Relaxed crystal structures

P (P-3m1), relaxed in r2SCAN+D4:
{"group": "P-3m1", "cell": {"a": 3.267, "c": 4.653}, "sites": [["P", "2d", "1/3", "2/3", 0.3685]]}

NeP2 (P-3m1), relaxed in r2SCAN+D4:
{"group": "P-3m1", "cell": {"a": 3.261, "c": 7.461}, "sites": [["Ne", "1a", 0, 0, 0], ["P", "2d", "1/3", "2/3", 0.4179]]}
